Relaxed structures: I4mm BaSrTi2O6(110) [perovskite (100)] on Fd-3m Si(110)

2 cells of BaSrTi2O6(110) on 3 of Si(110), with [1-11] along [001]; the film is strained by +3.0% and −2.9% in the plane and +0.3% along its normal. The learned potential PET-MAD placed the film on the substrate, for up to three pairs of terminations. DFT then relaxed up to 6 Å on each side of the interface, with the rest of the substrate held and the rest of the film rigid, and the same atoms of each slab alone.

The interface (10 Ba, 6 H, 60 O, 72 Si, 10 Sr and 20 Ti atoms), relaxed in r2SCAN+rVV10:
178
Lattice="0 5.431 0 -11.5209 0 0 0 0 56" pbc="T T F"
H -11.513 2.223 6.669
H -7.673 2.223 6.669
H -3.832 2.223 6.669
H -9.589 4.58 6.669
H -5.749 4.58 6.669
H -1.909 4.58 6.669
Si -9.593 0.02 7.885
Si -5.753 0.02 7.885
Si -1.913 0.02 7.885
Si -11.513 1.355 7.886
Si -7.672 1.355 7.886
Si -3.832 1.355 7.886
Si -11.515 2.723 9.785
Si -7.675 2.723 9.785
Si -3.834 2.723 9.785
Si -9.594 4.077 9.784
Si -5.754 4.077 9.784
Si -1.914 4.077 9.784
Si -9.599 0.004 11.699
Si -5.758 0.004 11.699
Si -1.918 0.004 11.699
Si -11.517 1.359 11.698
Si -7.677 1.359 11.698
Si -3.836 1.359 11.698
Si -7.681 2.716 13.612
Si -3.84 2.716 13.612
Si 0 2.716 13.612
Si -9.601 4.073 13.612
Si -5.76 4.073 13.612
Si -1.92 4.073 13.612
Si -9.601 0 15.532
Si -5.76 0 15.532
Si -1.92 0 15.532
Si -7.681 1.358 15.532
Si -3.84 1.358 15.532
Si 0 1.358 15.532
Si -7.681 2.716 17.453
Si -3.84 2.716 17.453
Si 0 2.716 17.453
Si -9.601 4.073 17.453
Si -5.76 4.073 17.453
Si -1.92 4.073 17.453
Si -9.601 0 19.373
Si -5.76 0 19.373
Si -1.92 0 19.373
Si -7.681 1.358 19.373
Si -3.84 1.358 19.373
Si 0 1.358 19.373
Si -7.681 2.716 21.293
Si -3.84 2.716 21.293
Si 0 2.716 21.293
Si -9.601 4.073 21.293
Si -5.76 4.073 21.293
Si -1.92 4.073 21.293
Si -9.601 0 23.213
Si -5.76 0 23.213
Si -1.92 0 23.213
Si -7.681 1.358 23.213
Si -3.84 1.358 23.213
Si 0 1.358 23.213
Si -7.659 2.71 25.144
Si -3.865 2.708 25.147
Si -0.003 2.765 25.076
Si -9.57 4.063 25.135
Si -1.955 4.064 25.137
Si -5.761 4.122 25.179
Si -0.003 1.229 26.866
Si -5.762 0.052 27.129
Si -7.697 1.421 27.112
Si -3.83 1.422 27.119
Si -9.566 5.422 27.053
Si -1.961 5.42 27.057
Si -0.004 2.864 28.411
Si -7.679 2.794 29.018
Si -3.852 2.784 29.035
Si -1.872 4.045 29.008
Si -9.664 4.06 29.01
Si -5.762 4.173 29.065
O -1.425 4.734 30.436
O -10.107 4.762 30.434
Ti -0.025 0.277 31.32
O -1.377 1.664 31.519
Ti -8.339 2.165 31.469
Ti -3.208 2.169 31.518
O -10.151 1.664 31.576
Ti -5.779 4.875 31.634
O -7.176 0.862 31.69
O -4.367 0.86 31.693
O -7.195 3.638 31.806
O -4.374 3.625 31.821
O -0.028 5.072 33.032
Ba -8.762 5.04 33.48
Ba -2.862 5.042 33.539
Sr -5.822 2.287 33.62
O -8.611 2.362 33.633
O -2.847 2.372 33.612
Sr -0.081 2.43 33.62
O -5.761 5.048 33.665
O -10.102 0.979 35.501
O -1.359 0.989 35.49
Ti -8.716 2.34 35.487
Ti -3.009 2.346 35.507
O -10.103 3.73 35.498
O -1.369 3.749 35.498
Ti -5.894 5.043 35.538
O -7.218 0.979 35.554
O -4.279 0.99 35.551
O -7.213 3.711 35.57
O -4.288 3.709 35.574
Ti -0.069 5.082 35.67
O -8.622 2.342 37.526
O -2.862 2.342 37.526
Ba -5.824 2.355 37.522
Ba -0.063 2.355 37.522
O -11.5 5.066 37.526
Sr -8.75 5.074 37.521
O -5.739 5.066 37.526
Sr -2.989 5.074 37.521
O -10.051 0.994 39.492
O -7.165 0.982 39.517
O -4.291 0.994 39.492
O -1.405 0.982 39.517
Ti -8.77 2.359 39.494
Ti -3.009 2.359 39.494
O -10.043 3.7 39.488
O -7.168 3.707 39.516
O -4.283 3.7 39.488
O -1.407 3.707 39.516
Ti -5.889 5.074 39.499
Ti -0.129 5.074 39.499
O -8.62 2.35 41.482
Sr -5.869 2.358 41.477
O -2.859 2.35 41.482
Sr -0.109 2.358 41.477
O -11.502 5.058 41.482
Ba -8.704 5.071 41.478
O -5.742 5.058 41.482
Ba -2.944 5.071 41.478
O -7.163 0.984 43.444
O -1.403 0.984 43.444
O -7.171 3.71 43.448
O -1.41 3.71 43.448
Ti -5.89 5.074 43.45
Ti -0.129 5.074 43.45
O -10.048 0.991 43.472
O -4.287 0.991 43.472
Ti -8.77 2.359 43.455
Ti -3.009 2.359 43.455
O -10.046 3.697 43.473
O -4.285 3.697 43.473
O -8.639 2.344 45.419
O -2.878 2.344 45.419
Ba -5.82 2.353 45.391
Ba -0.06 2.353 45.391
O -11.469 5.066 45.412
Sr -8.756 5.071 45.401
O -5.709 5.066 45.412
Sr -2.996 5.071 45.401
O -10.076 0.995 47.442
O -7.203 0.98 47.395
O -4.316 0.995 47.442
O -1.442 0.98 47.395
Ti -8.739 2.351 47.438
Ti -2.978 2.351 47.438
O -10.076 3.703 47.437
O -7.201 3.717 47.39
O -4.316 3.703 47.437
O -1.441 3.717 47.39
Ti -5.867 5.067 47.44
Ti -0.106 5.067 47.44
Sr -5.881 2.354 49.079
Sr -0.121 2.354 49.079
O -8.546 2.35 49.338
O -2.785 2.35 49.338
O -5.783 5.06 49.341
O -0.022 5.06 49.341
Ba -8.715 5.067 49.358
Ba -2.954 5.067 49.358

The strained slab of I4mm BaSrTi2O6(110) [perovskite (100)] alone (10 Ba, 60 O, 10 Sr and 20 Ti atoms), relaxed in r2SCAN+rVV10:
100
Lattice="0 5.431 0 -11.5209 0 0 0 0 32" pbc="T T F"
O -10.026 1.035 7.13
O -4.266 1.032 7.13
O -10.027 3.712 7.13
O -4.266 3.709 7.13
O -7.113 1.015 7.153
O -1.353 1.016 7.152
Ti -8.803 2.374 7.24
Ti -3.043 2.371 7.24
O -7.114 3.728 7.15
O -1.353 3.728 7.152
Ti -5.903 5.087 7.244
Ti -0.142 5.087 7.244
Sr -5.87 2.372 8.964
Sr -0.109 2.372 8.963
Ba -8.701 5.089 9.039
Ba -2.941 5.087 9.039
O -8.633 2.374 9.098
O -2.872 2.372 9.098
O -11.502 5.087 9.104
O -5.742 5.085 9.104
O -10.047 1.016 11.096
O -7.173 1.01 11.062
O -4.286 1.015 11.096
O -1.413 1.009 11.063
Ti -8.787 2.374 11.099
Ti -3.026 2.373 11.099
O -10.043 3.732 11.101
O -7.173 3.735 11.065
O -4.283 3.731 11.1
O -1.412 3.734 11.064
Ti -5.908 5.089 11.092
Ti -0.147 5.089 11.091
O -8.631 2.363 13.046
Ba -5.832 2.376 13.041
O -2.87 2.363 13.046
Ba -0.072 2.376 13.041
O -11.508 5.087 13.046
Sr -8.758 5.094 13.04
O -5.748 5.087 13.046
Sr -2.998 5.094 13.04
O -10.059 1.015 15.011
O -7.174 1.003 15.037
O -4.299 1.015 15.011
O -1.413 1.003 15.037
Ti -8.778 2.38 15.013
Ti -3.018 2.38 15.013
O -10.052 3.721 15.007
O -7.176 3.728 15.035
O -4.291 3.721 15.007
O -1.416 3.728 15.035
Ti -5.898 5.095 15.019
Ti -0.137 5.095 15.019
O -8.628 2.371 17.002
Sr -5.878 2.379 16.997
O -2.868 2.371 17.002
Sr -0.117 2.379 16.997
O -11.511 5.079 17.002
Ba -8.712 5.092 16.997
O -5.75 5.079 17.002
Ba -2.952 5.092 16.997
O -10.056 1.012 18.992
O -7.171 1.005 18.964
O -4.296 1.012 18.992
O -1.411 1.005 18.964
Ti -8.778 2.38 18.975
Ti -3.018 2.38 18.975
O -10.054 3.718 18.993
O -7.179 3.731 18.967
O -4.294 3.718 18.993
O -1.419 3.731 18.967
Ti -5.898 5.095 18.97
Ti -0.138 5.095 18.97
O -8.647 2.365 20.939
Ba -5.829 2.373 20.91
O -2.886 2.365 20.939
Ba -0.068 2.373 20.91
O -11.478 5.087 20.932
Sr -8.765 5.092 20.921
O -5.717 5.087 20.932
Sr -3.004 5.092 20.921
O -7.211 1.001 22.915
O -1.451 1.001 22.915
O -7.209 3.738 22.91
O -1.449 3.738 22.91
O -10.085 1.016 22.962
O -4.324 1.016 22.962
Ti -8.747 2.372 22.958
Ti -2.987 2.372 22.958
O -10.085 3.724 22.957
O -4.324 3.724 22.957
Ti -5.875 5.088 22.96
Ti -0.115 5.088 22.96
Sr -5.889 2.375 24.598
Sr -0.129 2.375 24.598
O -8.554 2.371 24.858
O -2.794 2.371 24.858
Ba -8.723 5.088 24.878
O -5.791 5.081 24.861
Ba -2.963 5.088 24.878
O -0.031 5.081 24.861

The interface (10 Ba, 6 H, 60 O, 72 Si, 10 Sr and 20 Ti atoms), relaxed in r2SCAN+rVV10:
178
Lattice="0 5.431 0 -11.5209 0 0 0 0 57.6" pbc="T T F"
H -11.513 2.223 7.294
H -7.673 2.223 7.294
H -3.832 2.223 7.294
H -9.589 4.58 7.294
H -5.749 4.58 7.294
H -1.909 4.58 7.294
Si -9.593 0.02 8.509
Si -5.753 0.02 8.509
Si -1.913 0.02 8.509
Si -11.513 1.355 8.51
Si -7.672 1.355 8.51
Si -3.832 1.355 8.51
Si -11.515 2.723 10.41
Si -7.675 2.723 10.41
Si -3.834 2.723 10.41
Si -9.594 4.077 10.408
Si -5.754 4.077 10.408
Si -1.914 4.077 10.408
Si -9.599 0.004 12.324
Si -5.758 0.004 12.324
Si -1.918 0.004 12.324
Si -11.517 1.359 12.322
Si -7.677 1.359 12.322
Si -3.836 1.359 12.322
Si -7.681 2.716 14.237
Si -3.84 2.716 14.237
Si 0 2.716 14.237
Si -9.601 4.073 14.237
Si -5.76 4.073 14.237
Si -1.92 4.073 14.237
Si -9.601 0 16.157
Si -5.76 0 16.157
Si -1.92 0 16.157
Si -7.681 1.358 16.157
Si -3.84 1.358 16.157
Si 0 1.358 16.157
Si -7.681 2.716 18.077
Si -3.84 2.716 18.077
Si 0 2.716 18.077
Si -9.601 4.073 18.077
Si -5.76 4.073 18.077
Si -1.92 4.073 18.077
Si -9.601 0 19.997
Si -5.76 0 19.997
Si -1.92 0 19.997
Si -7.681 1.358 19.997
Si -3.84 1.358 19.997
Si 0 1.358 19.997
Si -7.681 2.716 21.917
Si -3.84 2.716 21.917
Si 0 2.716 21.917
Si -9.601 4.073 21.917
Si -5.76 4.073 21.917
Si -1.92 4.073 21.917
Si -9.601 0 23.837
Si -5.76 0 23.837
Si -1.92 0 23.837
Si -7.681 1.358 23.837
Si -3.84 1.358 23.837
Si 0 1.358 23.837
Si -5.759 4.045 25.733
Si -9.605 4.067 25.74
Si -11.518 2.704 25.811
Si -7.687 2.706 25.764
Si -3.824 2.707 25.771
Si -1.905 4.081 25.762
Si -5.767 5.426 27.643
Si -9.612 0.007 27.657
Si -3.83 1.322 27.672
Si -7.684 1.361 27.692
Si -1.887 5.423 27.7
Si -11.508 1.404 27.817
Si -5.747 3.627 29.093
Si -9.513 3.726 29.213
Si -2.002 3.973 29.501
Si -3.812 2.543 29.678
Si -7.64 2.482 29.795
Si -0.022 2.776 29.866
O -11.46 2.181 31.387
Ba -6.338 5.227 32.368
Ba -0.563 5.191 32.421
O -9.141 5.151 32.594
Sr -9.191 2.434 32.667
O -6.169 2.497 32.692
O -3.511 5.166 32.656
Sr -3.587 2.472 32.803
O -10.657 1.126 34.397
O -1.891 1.142 34.377
O -10.661 3.772 34.377
O -1.893 3.777 34.396
Ti -9.213 5.174 34.409
O -7.747 1.104 34.507
Ti -6.369 2.484 34.498
O -7.742 3.83 34.541
Ti -3.526 5.184 34.465
O -4.849 1.098 34.606
O -4.853 3.84 34.632
Ti -0.567 2.463 34.697
Ba -9.166 2.462 36.521
Ba -3.508 2.466 36.546
O -0.52 2.458 36.503
O -9.23 5.176 36.515
Sr -6.405 5.188 36.498
O -3.263 5.183 36.546
Sr -0.62 5.181 36.535
O -6.298 2.453 36.559
O -10.571 1.095 38.515
O -7.696 1.107 38.489
O -4.81 1.095 38.515
O -1.935 1.107 38.489
Ti -6.415 2.471 38.491
Ti -0.654 2.471 38.491
O -10.573 3.82 38.513
O -7.688 3.812 38.485
O -4.812 3.82 38.513
O -1.928 3.812 38.485
Ti -9.295 5.187 38.497
Ti -3.534 5.187 38.497
Sr -9.275 2.471 40.475
O -6.264 2.463 40.48
Sr -3.514 2.471 40.475
O -0.504 2.463 40.48
O -9.147 5.17 40.48
Ba -6.349 5.183 40.475
O -3.387 5.17 40.48
Ba -0.588 5.183 40.475
O -10.568 1.097 42.441
O -4.808 1.097 42.441
O -10.576 3.823 42.445
O -4.816 3.823 42.445
Ti -9.295 5.187 42.447
Ti -3.534 5.187 42.447
O -7.693 1.104 42.469
O -1.932 1.104 42.469
Ti -6.414 2.471 42.453
Ti -0.654 2.471 42.453
O -7.691 3.81 42.471
O -1.93 3.81 42.471
Ba -9.229 2.468 44.431
O -6.267 2.455 44.436
Ba -3.469 2.468 44.431
O -0.507 2.455 44.436
O -9.145 5.178 44.436
Sr -6.394 5.186 44.431
O -3.384 5.178 44.436
Sr -0.634 5.186 44.431
O -10.568 1.097 46.415
O -7.68 1.106 46.382
O -4.808 1.097 46.415
O -1.919 1.106 46.382
Ti -6.422 2.465 46.375
Ti -0.661 2.465 46.375
O -10.563 3.822 46.416
O -7.675 3.822 46.376
O -4.803 3.822 46.416
O -1.915 3.822 46.376
Ti -9.303 5.181 46.383
Ti -3.543 5.181 46.383
O -6.272 2.464 48.375
O -0.512 2.464 48.375
O -9.138 5.175 48.371
Ba -6.342 5.181 48.432
O -3.378 5.175 48.371
Ba -0.581 5.181 48.432
Sr -9.269 2.467 48.503
Sr -3.508 2.467 48.503
Ti -6.439 2.465 50.238
Ti -0.678 2.465 50.238
Ti -9.299 5.181 50.233
Ti -3.539 5.181 50.233
O -10.507 1.107 50.331
O -4.747 1.107 50.331
O -10.509 3.819 50.336
O -4.748 3.819 50.336
O -7.66 1.125 50.358
O -1.899 1.125 50.358
O -7.663 3.8 50.357
O -1.902 3.8 50.357

The strained slab of I4mm BaSrTi2O6(110) [perovskite (100)] alone (10 Ba, 60 O, 10 Sr and 20 Ti atoms), relaxed in r2SCAN+rVV10:
100
Lattice="0 5.431 0 -11.5209 0 0 0 0 32" pbc="T T F"
O -6.176 2.48 7.134
O -0.417 2.48 7.134
O -9.177 5.189 7.129
Ba -6.334 5.196 7.115
O -3.416 5.189 7.129
Ba -0.575 5.196 7.115
Sr -9.263 2.483 7.394
Sr -3.501 2.483 7.395
O -7.705 1.124 9.037
O -1.945 1.124 9.037
Ti -6.359 2.481 9.034
Ti -0.598 2.482 9.034
O -7.704 3.833 9.04
O -1.943 3.833 9.041
Ti -9.248 5.197 9.031
Ti -3.488 5.197 9.032
O -10.591 1.11 9.082
O -4.831 1.11 9.083
O -10.593 3.846 9.085
O -4.832 3.846 9.086
Ba -9.206 2.481 11.087
O -6.266 2.474 11.051
Ba -3.445 2.481 11.087
O -0.505 2.474 11.051
O -9.102 5.194 11.058
Sr -6.38 5.199 11.074
O -3.342 5.194 11.058
Sr -0.619 5.199 11.074
O -10.552 1.111 13.038
O -7.677 1.123 13.012
O -4.791 1.111 13.038
O -1.917 1.123 13.012
Ti -6.396 2.487 13.014
Ti -0.635 2.487 13.014
O -10.554 3.835 13.036
O -7.669 3.828 13.008
O -4.793 3.835 13.036
O -1.909 3.828 13.008
Ti -9.276 5.203 13.02
Ti -3.515 5.203 13.02
Sr -9.256 2.487 14.997
O -6.245 2.479 15.003
Sr -3.495 2.487 14.997
O -0.485 2.479 15.003
O -9.128 5.186 15.002
Ba -6.33 5.199 14.998
O -3.368 5.186 15.002
Ba -0.569 5.199 14.998
O -10.549 1.113 16.964
O -7.674 1.12 16.992
O -4.789 1.113 16.964
O -1.913 1.12 16.992
Ti -6.395 2.487 16.976
Ti -0.635 2.487 16.976
O -10.557 3.838 16.968
O -7.672 3.826 16.994
O -4.797 3.838 16.968
O -1.911 3.826 16.994
Ti -9.276 5.203 16.97
Ti -3.515 5.203 16.97
Ba -9.21 2.484 18.954
O -6.248 2.471 18.959
Ba -3.45 2.484 18.954
O -0.488 2.471 18.959
O -9.126 5.194 18.959
Sr -6.375 5.202 18.954
O -3.365 5.194 18.959
Sr -0.615 5.202 18.954
O -10.549 1.113 20.938
O -7.661 1.122 20.905
O -4.789 1.113 20.938
O -1.901 1.122 20.905
Ti -6.403 2.481 20.898
Ti -0.642 2.481 20.898
O -10.544 3.838 20.939
O -7.656 3.838 20.899
O -4.784 3.838 20.939
O -1.896 3.838 20.899
Ti -9.284 5.197 20.906
Ti -3.524 5.197 20.906
O -6.253 2.48 22.898
O -0.493 2.48 22.898
O -9.119 5.19 22.893
O -3.359 5.19 22.893
Sr -9.25 2.483 23.026
Sr -3.489 2.483 23.026
Ba -6.323 5.197 22.955
Ba -0.562 5.197 22.955
Ti -6.42 2.481 24.761
Ti -0.659 2.481 24.761
Ti -9.28 5.196 24.756
Ti -3.52 5.196 24.756
O -10.488 1.123 24.854
O -7.641 1.14 24.881
O -4.728 1.123 24.854
O -1.88 1.14 24.881
O -10.49 3.835 24.859
O -7.644 3.816 24.879
O -4.729 3.835 24.859
O -1.883 3.816 24.879
